Relaxed surfaces of ZrHf3N (Pm)

Miller indices refer to the conventional cell with roughly a = 5.6 Å, b = 3.2 Å, c = 5.2 Å, beta = 90.1°. A slab's termination, or an adsorbate's site, needn't be the most stable one. Unless it was free, the lattice is the bulk crystal's, which may come from another functional.

A (100) slab (9 Hf, 3 N and 3 Zr atoms), relaxed in r2SCAN with the first 5 atoms held:
15
Lattice="3.2138 0 0 0 5.1527 0 0 0 30.0298" pbc="T T F"
Hf 0 3.847 13.155
Hf 1.607 1.281 14.127
N 0 0.015 15.005
Hf 1.607 3.922 15.893
Zr 0 1.366 16.875
Hf 0 3.946 7.588
Hf 1.607 1.289 8.506
N 0 0.02 9.355
Hf 1.607 3.906 10.26
Zr 0 1.356 11.223
Hf 0 3.861 18.795
Hf 1.607 1.307 19.776
N 0 0.019 20.65
Hf 1.607 3.916 21.496
Zr 0 1.252 22.478

A (11-1) slab (18 Hf, 6 N and 6 Zr atoms), relaxed in r2SCAN with the first 10 atoms held:
30
Lattice="6.0729 0 0 -1.6914 6.2808 0 0 0 27.7662" pbc="T T F"
Hf 4.59 1.277 12.411
Zr 3.812 4.363 12.483
N 2.665 2.369 12.653
Hf 1.545 0.399 12.828
Hf 0.758 3.475 12.9
Hf 2.889 2.463 14.866
Zr 2.111 5.55 14.938
N 0.964 3.556 15.108
Hf -0.156 1.586 15.284
Hf -0.943 4.662 15.356
Zr 1.14 1.907 7.605
Hf 0.24 5.143 7.678
N 4.384 6.211 7.685
Hf 4.186 1.079 8.039
Hf 3.269 4.331 8.019
Hf 0.236 0.059 10.012
Zr -0.529 3.151 9.99
N 4.375 1.16 10.201
Hf 2.465 2.279 10.427
Hf 1.559 5.488 10.386
Hf 1.181 3.649 17.334
Zr 2.078 0.465 17.405
N -0.742 4.757 17.565
Hf 4.205 2.782 17.764
Hf 3.411 5.872 17.765
Hf -0.545 4.842 19.729
Zr 0.365 1.606 19.816
Hf 3.407 0.793 20.107
Hf 2.515 4.005 20.1
N 3.58 5.914 20.098

A (201) slab (18 Hf, 6 N and 6 Zr atoms), relaxed in r2SCAN with the first 10 atoms held:
30
Lattice="3.2138 0 0 0 11.7454 0 0 0 27.8201" pbc="T T F"
Hf 1.607 3.331 12.494
Zr 0 9.311 12.462
N 0 1.798 12.654
Hf 1.607 0.279 12.832
Hf 0 6.048 12.877
Zr 0 2.082 14.943
Hf 1.607 7.847 14.975
N 0 6.314 15.135
Hf 1.607 4.795 15.313
Hf 0 10.564 15.358
Zr 0 0.262 7.621
N 0 4.53 7.61
Hf 1.607 6.027 7.63
Hf 1.607 3.009 7.98
Hf 0 8.728 7.992
Zr 0 4.797 10.017
Hf 1.607 10.581 9.983
N 0 9.014 10.183
Hf 0 1.521 10.396
Hf 1.607 7.501 10.377
Zr 0 6.593 17.419
Hf 1.607 0.62 17.459
N 0 10.852 17.605
Hf 0 3.336 17.803
Hf 1.607 9.308 17.819
Hf 1.607 5.123 19.845
Zr 0 11.103 19.873
Hf 1.607 2.111 20.173
N 0 3.593 20.192
Hf 0 7.85 20.161

A (001) slab (9 Hf, 3 N and 3 Zr atoms), relaxed in r2SCAN with the first 5 atoms held:
15
Lattice="3.2138 0 0 0 5.6551 0 0 0 27.9698" pbc="T T F"
Hf 0 1.835 12.653
Hf 1.607 4.752 12.722
N 0 5.637 13.969
Hf 1.607 0.858 15.238
Zr 0 3.765 15.317
Hf 1.607 4.835 7.549
Hf 0 1.85 7.602
N 0 5.63 8.824
Hf 1.607 0.844 10.075
Zr 0 3.766 10.118
Hf 0 1.848 17.851
Hf 1.607 4.767 17.887
N 0 5.639 19.118
Hf 1.607 0.809 20.363
Zr 0 3.762 20.418

A (20-1) slab (36 Hf, 12 N and 12 Zr atoms), relaxed in r2SCAN with the first 22 atoms held:
60
Lattice="6.4277 0 0 0 11.7649 0 0 0 29.8609" pbc="T T F"
N 0 2.736 12.454
N 3.214 2.736 12.454
Hf 0 4.783 13.441
Hf 3.214 4.783 13.441
Hf 1.607 10.647 13.553
Hf 4.821 10.647 13.553
Hf 1.607 2.047 13.832
Hf 4.821 2.047 13.832
Zr 0 7.899 13.941
Zr 3.214 7.899 13.941
N 0 9.982 14.93
N 3.214 9.982 14.93
Hf 0 0.264 15.918
Hf 3.214 0.264 15.918
Hf 1.607 6.129 16.03
Hf 4.821 6.129 16.03
Hf 1.607 9.293 16.309
Hf 4.821 9.293 16.309
Zr 0 3.38 16.418
Zr 3.214 3.38 16.418
N 0 5.464 17.407
N 3.214 5.464 17.407
N 0 0.214 8.252
Hf 0 2.168 8.494
Hf 3.214 2.052 8.726
Hf 1.612 7.908 8.688
Hf 4.816 7.908 8.688
Zr 3.214 5.243 8.984
Zr 0 5.278 8.999
Hf 1.643 11.01 8.958
Hf 4.784 11.01 8.958
N 0 7.284 10.017
N 3.214 7.266 10.015
Hf 1.611 3.408 11.046
Hf 4.816 3.408 11.046
Hf 0 9.299 10.978
Hf 3.214 9.267 11.016
Zr 0 0.675 11.421
Zr 3.214 0.651 11.437
Hf 1.606 6.549 11.384
Hf 4.822 6.549 11.384
Hf 0 7.515 18.435
Hf 3.214 7.488 18.36
Hf 1.608 1.612 18.461
Hf 4.819 1.612 18.461
Hf 1.615 4.798 18.831
Hf 4.813 4.798 18.831
Zr 0 10.654 18.883
Zr 3.214 10.602 18.984
N 0 0.949 19.849
N 3.214 0.916 19.844
N 3.214 8.311 20.337
Hf 3.214 2.921 20.81
Hf 0 2.959 20.819
Hf 1.422 8.924 20.952
Hf 5.005 8.924 20.952
Zr 3.214 6.224 21.136
Hf 1.594 0.344 21.204
Hf 4.833 0.344 21.204
Zr 0 6.212 21.333
